Relaxed structures: Rh6Pt

In Rh6Pt, every Rh atom was replaced by Pd or Ir. Each began in the structure of Rh6Pt, and the atoms and the lattice relaxed within its symmetry.

Rh6Pt (C2/m), relaxed in MS1 (VASP):
{"group": "C2/m", "cell": {"a": 8.504, "b": 3.803, "c": 6.017, "beta": 98.12}, "sites": [["Pt", "2a", 0, 0, 0], ["Rh", "4i", 0.0726, 0.5, 0.7127], ["Rh", "4i", 0.1427, 0, 0.4306], ["Rh", "4i", 0.2148, 0.5, 0.1465]]}

Pd6Pt (C2/m), relaxed in PBEsol (our DFT code):
{"group": "C2/m", "cell": {"a": 8.669, "b": 3.886, "c": 6.128, "beta": 98.18}, "sites": [["Pd", "4i", 0.0713, 0.5, 0.7155], ["Pd", "4i", 0.1424, 0, 0.4287], ["Pd", "4i", 0.2145, 0.5, 0.1436], ["Pt", "2a", 0, 0, 0]]}

Pd6Pt (C2/m), relaxed in r2SCAN+rVV10 (our DFT code):
{"group": "C2/m", "cell": {"a": 8.699, "b": 3.899, "c": 6.15, "beta": 98.22}, "sites": [["Pd", "4i", 0.0715, 0.5, 0.7158], ["Pd", "4i", 0.1422, 0, 0.4288], ["Pd", "4i", 0.2144, 0.5, 0.1438], ["Pt", "2a", 0, 0, 0]]}

Pd6Pt (C2/m), relaxed in MS1 (VASP):
{"group": "C2/m", "cell": {"a": 8.664, "b": 3.893, "c": 6.131, "beta": 98.26}, "sites": [["Pd", "4i", 0.0713, 0.5, 0.7168], ["Pd", "4i", 0.1419, 0, 0.4284], ["Pd", "4i", 0.2146, 0.5, 0.1438], ["Pt", "2a", 0, 0, 0]]}

Ir6Pt (C2/m), relaxed in PBEsol (our DFT code):
{"group": "C2/m", "cell": {"a": 8.593, "b": 3.839, "c": 6.082, "beta": 98.16}, "sites": [["Ir", "4i", 0.0738, 0.5, 0.7122], ["Ir", "4i", 0.1427, 0, 0.4326], ["Ir", "4i", 0.2152, 0.5, 0.1475], ["Pt", "2a", 0, 0, 0]]}

Ir6Pt (C2/m), relaxed in r2SCAN+rVV10 (our DFT code):
{"group": "C2/m", "cell": {"a": 8.601, "b": 3.842, "c": 6.088, "beta": 98.16}, "sites": [["Ir", "4i", 0.074, 0.5, 0.7122], ["Ir", "4i", 0.1426, 0, 0.4328], ["Ir", "4i", 0.2153, 0.5, 0.1478], ["Pt", "2a", 0, 0, 0]]}

Ir6Pt (C2/m), relaxed in MS1 (VASP):
{"group": "C2/m", "cell": {"a": 8.548, "b": 3.819, "c": 6.049, "beta": 98.14}, "sites": [["Ir", "4i", 0.0737, 0.5, 0.7123], ["Ir", "4i", 0.1427, 0, 0.4325], ["Ir", "4i", 0.2152, 0.5, 0.1473], ["Pt", "2a", 0, 0, 0]]}

Ir6Pt (C2/m), relaxed in HSE06 (our DFT code):
{"group": "C2/m", "cell": {"a": 8.58, "b": 3.835, "c": 6.075, "beta": 98.13}, "sites": [["Ir", "4i", 0.0742, 0.5, 0.7124], ["Ir", "4i", 0.1428, 0, 0.4332], ["Ir", "4i", 0.2154, 0.5, 0.1488], ["Pt", "2a", 0, 0, 0]]}

Pd6Pt (C2/m), held on the lattice of Rh6Pt, relaxed in r2SCAN (our DFT code):
{"group": "C2/m", "cell": {"a": 8.54, "b": 3.819, "c": 6.045, "beta": 98.14}, "sites": [["Pd", "4i", 0.0718, 0.5, 0.7151], ["Pd", "4i", 0.1423, 0, 0.4292], ["Pd", "4i", 0.2143, 0.5, 0.1441], ["Pt", "2a", 0, 0, 0]]}

Pd6Pt (C2/m), held on the lattice of Rh6Pt, relaxed in PBEsol (our DFT code):
{"group": "C2/m", "cell": {"a": 8.495, "b": 3.799, "c": 6.011, "beta": 98.15}, "sites": [["Pd", "4i", 0.0716, 0.5, 0.7149], ["Pd", "4i", 0.1424, 0, 0.4291], ["Pd", "4i", 0.2144, 0.5, 0.1439], ["Pt", "2a", 0, 0, 0]]}

Pd6Pt (C2/m), held on the lattice of Rh6Pt, relaxed in r2SCAN+rVV10 (our DFT code):
{"group": "C2/m", "cell": {"a": 8.512, "b": 3.806, "c": 6.024, "beta": 98.14}, "sites": [["Pd", "4i", 0.0718, 0.5, 0.7151], ["Pd", "4i", 0.1423, 0, 0.4293], ["Pd", "4i", 0.2143, 0.5, 0.1441], ["Pt", "2a", 0, 0, 0]]}

Pd6Pt (C2/m), held on the lattice of Rh6Pt, relaxed in MS1 (VASP):
{"group": "C2/m", "cell": {"a": 8.504, "b": 3.803, "c": 6.017, "beta": 98.12}, "sites": [["Pd", "4i", 0.0717, 0.5, 0.7158], ["Pd", "4i", 0.142, 0, 0.4289], ["Pd", "4i", 0.2144, 0.5, 0.144], ["Pt", "2a", 0, 0, 0]]}
